Relaxed point defects in NiPd2SiAl2 (P212121)

Each is one defect in a periodic cell, named by the atoms that it adds and removes. Nearby atoms may have rearranged, and its site needn't be the most stable one. Unless it was free, the lattice is the bulk crystal's, which may come from another functional.

One Ni vacancy (Al32Ni15Pd32Si16), relaxed in r2SCAN:
95
Lattice="-9.5819 0 0 4.791 9.4227 0 0 0 -14.2129" pbc="T T T"
Ni -4.061 0.606 -13.532
Si -3.114 2.901 -13.484
Si -7.888 3.041 -13.51
Ni -4.056 5.3 -13.532
Ni 0.739 5.333 -13.538
Si -3.131 7.547 -13.483
Si 1.667 7.646 -13.499
Al -6.481 0.682 -12.695
Al -1.655 0.669 -12.692
Pd -5.442 2.989 -12.662
Pd -0.63 2.968 -12.658
Al -6.453 5.392 -12.65
Al -1.664 5.386 -12.655
Pd -5.456 7.714 -12.675
Pd -0.651 7.695 -12.665
Pd -3.08 8.599 -11.259
Al -4.067 1.479 -11.158
Al 0.726 1.47 -11.154
Pd -3.085 3.88 -11.215
Pd 1.696 3.889 -11.2
Al -4.069 6.196 -11.16
Pd 1.696 8.597 -11.215
Al 0.722 6.197 -11.143
Al -5.51 3.829 -10.173
Al -0.724 3.841 -10.171
Al -0.722 8.542 -10.175
Al 4.089 8.553 -10.198
Pd -6.497 1.515 -10.118
Pd -1.693 1.523 -10.117
Pd -1.703 6.241 -10.098
Pd 3.103 6.244 -10.109
Pd -8.922 0.636 -8.654
Pd -4.132 0.634 -8.666
Al -7.911 3.034 -8.666
Al -3.117 3.032 -8.666
Pd -4.131 5.338 -8.66
Pd 0.662 5.349 -8.655
Al -3.128 7.748 -8.674
Al 1.673 7.748 -8.669
Si -6.455 0.562 -7.827
Si -1.664 0.56 -7.835
Ni -5.523 2.961 -7.791
Ni -0.733 2.963 -7.794
Si -6.455 5.269 -7.834
Si -1.666 5.266 -7.827
Ni -5.523 7.687 -7.795
Ni -0.735 7.68 -7.787
Si -4.062 1.791 -6.384
Si 0.732 1.798 -6.382
Ni -3.132 4.098 -6.42
Ni 1.664 4.097 -6.426
Si -4.06 6.506 -6.391
Si 0.728 6.509 -6.386
Ni -3.132 8.805 -6.427
Ni 1.66 8.813 -6.425
Pd -6.527 1.718 -5.552
Pd -1.736 1.721 -5.56
Pd -1.738 6.43 -5.554
Pd 3.052 6.431 -5.563
Al -5.518 4.029 -5.546
Al -0.727 4.029 -5.548
Al -0.734 8.739 -5.542
Al 4.065 8.737 -5.543
Pd -8.891 0.831 -4.111
Pd -4.104 0.827 -4.107
Pd -4.097 5.548 -4.11
Pd 0.696 5.545 -4.111
Al -7.91 3.227 -4.045
Al -3.117 3.228 -4.038
Al -3.12 7.949 -4.028
Al 1.677 7.945 -4.035
Al -1.677 0.876 -3.064
Al -6.46 5.6 -3.071
Al -1.676 5.58 -3.068
Al -6.494 0.875 -3.04
Pd -5.492 3.184 -2.993
Pd -0.687 3.175 -2.999
Pd -5.485 7.907 -2.975
Pd -0.714 7.903 -2.988
Al -4.079 1.671 -1.557
Pd -3.048 4.066 -1.551
Pd 1.724 4.101 -1.586
Al -4.068 6.38 -1.552
Al 0.725 6.399 -1.565
Pd 1.737 8.794 -1.555
Al 0.708 1.662 -1.461
Pd -3.088 8.791 -1.482
Ni -6.489 1.77 -0.67
Ni -1.654 1.753 -0.682
Si -0.723 4.123 -0.715
Si -5.53 4.16 -0.725
Ni -1.642 6.433 -0.692
Ni 3.112 6.443 -0.683
Si -0.755 8.879 -0.716
Si 4.095 8.917 -0.668
